Relaxed surfaces of BaMn2PSb (I4mm)

Miller indices refer to the conventional cell with roughly a = 4.2 Å, c = 13.9 Å. A slab's termination, or an adsorbate's site, needn't be the most stable one. Unless it was free, the lattice is the bulk crystal's, which may come from another functional.

A (001) slab (4 Ba, 8 Mn, 4 P and 4 Sb atoms), relaxed in r2SCAN with the first 6 atoms held:
20
Lattice="5.9572 0 0 0 5.9572 0 0 0 29.6403" pbc="T T F"
P 0 0 12.964
P 2.979 2.979 12.964
Ba 2.979 0 14.82
Ba 0 2.979 14.82
Sb 0 0 16.874
Sb 2.979 2.979 16.874
Ba 0 0 8.493
Sb 2.979 0 9.94
Sb 0 2.979 9.94
Mn 1.496 1.496 11.669
Mn 4.461 1.496 11.669
Mn 1.496 4.461 11.669
Mn 4.461 4.461 11.669
Mn 1.468 1.468 18.597
Mn 4.49 1.468 18.597
Mn 1.468 4.49 18.597
Mn 4.49 4.49 18.597
P 2.979 0 19.908
P 0 2.979 19.908
Ba 2.979 2.979 21.253

A (110) slab (4 Ba, 8 Mn, 4 P and 4 Sb atoms), relaxed in r2SCAN:
20
Lattice="5.9572 0 0 -2.9786 6.9201 0 0 0 27.7144" pbc="T T F"
Mn 0.223 3.042 8.585
Sb 3.164 2.451 8.751
Ba 3.107 6.239 9.217
P 0.126 5.067 9.765
Mn -1.393 3.504 10.936
Mn 1.657 3.49 10.869
Sb 0.144 1.626 12.177
P 3.083 4.633 12.489
Ba 0.146 6.614 12.457
Mn -1.367 3.245 13.854
Mn 1.612 3.244 13.865
P 0.105 4.633 15.23
Ba -2.832 6.614 15.262
Sb 3.123 1.626 15.542
Mn 1.586 3.504 16.783
Mn -1.321 3.49 16.851
P 3.105 5.067 17.955
Ba 0.129 6.239 18.502
Sb 0.186 2.452 18.968
Mn 3.202 3.042 19.134

A (001) slab (2 Ba, 4 Mn, 2 P and 2 Sb atoms), relaxed in r2SCAN with the first 4 atoms held:
10
Lattice="4.2124 0 0 0 4.2124 0 0 0 27.5863" pbc="T T F"
Ba 0 0 12.766
Sb 2.106 2.106 14.82
Mn 2.106 0 16.538
Mn 0 2.106 16.538
Sb 0 0 8.007
Mn 2.106 0 9.723
Mn 0 2.106 9.723
P 2.106 2.106 11.038
P 0 0 17.914
Ba 2.106 2.106 19.316

A (103) slab (4 Ba, 8 Mn, 4 P and 4 Sb atoms), relaxed in r2SCAN with the first 10 atoms held:
20
Lattice="4.2124 0 0 -2.1062 9.3708 0 0 0 26.6876" pbc="T T F"
Mn 0 9.07 11.011
Sb 0 6.381 11.408
Ba 2.106 3.445 11.578
P 0 0.654 11.882
Mn 2.106 7.65 12.566
Mn 0 6.23 14.121
Sb 0 3.541 14.519
Ba 2.106 0.604 14.689
P 2.106 7.184 14.993
Mn 2.106 4.809 15.677
Mn 2.106 2.474 8.111
Sb 0 9.155 8.213
Ba 2.106 6.335 8.664
P 0 3.469 8.757
Mn 0 1.051 9.41
Mn 0 3.43 17.284
Ba 0 7.077 17.711
Sb 0 0.669 17.89
P 2.106 4.523 18.072
Mn 2.106 2.148 18.516

A (107) slab (6 Ba, 12 Mn, 6 P and 6 Sb atoms, net moment 0.9 μB), relaxed in r2SCAN with the first 14 atoms held:
30
Lattice="4.2124 0 0 -2.1062 16.2866 0 0 0 27.3644" pbc="T T F"
P 2.106 3.044 11.52
Sb 2.106 12.332 11.48
Mn 2.106 14.968 12.139
Ba 0 5.739 12.305
Mn 0 13.062 13.034
Sb 2.106 8.519 13.269
P 0 15.517 13.31
Mn 2.106 11.155 13.929
Ba 0 1.926 14.095
Mn 0 9.248 14.824
Sb 2.106 4.705 15.059
P 0 11.704 15.099
Mn 2.106 7.342 15.719
Ba 2.106 14.4 15.885
Sb 0 3.809 7.91
Mn 0 6.307 8.838
Mn 2.106 4.477 9.508
Sb 2.106 16.18 9.71
P 2.106 7.002 9.796
Mn 0 2.552 10.319
Ba 0 9.608 10.656
Mn 2.106 0.616 11.238
Mn 0 5.442 16.549
P 0 7.905 16.95
Sb 2.106 0.684 17.167
Ba 2.106 10.383 17.352
Mn 2.106 3.461 17.513
Mn 0 1.823 18.271
P 0 4.199 18.649
Ba 2.106 6.527 19.156
